Relaxed structures from a DFT study of gaseous GeH(OH)2; name: hydridodihydroxogermanium

They can include metastable forms and fragments. An ion may have rearranged or come apart. Learned potentials proposed many of the starting structures.

The neutral form of GeH(OH)2 (1 Ge, 3 H and 2 O atoms, doublet), relaxed in ωB97X-D3(BJ):
6
pbc="F F F"
Ge 0.165 -0.667 -0.127
H 1.112 -0.784 -1.362
O -1.147 0.516 -0.421
H -1.868 0.175 -0.956
O 1.139 0.127 1.126
H 0.598 0.634 1.739

The cation of GeH(OH)2 (1 Ge, 3 H and 2 O atoms, charge +1, singlet), relaxed in ωB97X-D3(BJ):
6
pbc="F F F"
Ge 0.306 -0.235 -0.268
H 1.037 -0.989 -1.352
O -1.292 0.339 -0.319
H -1.839 0.196 -1.105
O 1.125 0.101 1.173
H 0.663 0.59 1.871

The anion of GeH(OH)2 (1 Ge, 3 H and 2 O atoms, charge -1, singlet), relaxed in ωB97X-D3(BJ):
6
pbc="F F F"
Ge 0.033 -0.956 -0.154
H 1.278 -0.533 -1.116
O -1.027 0.476 -0.808
H -1.911 0.335 -0.461
O 0.675 -0.103 1.398
H 0.953 0.78 1.141
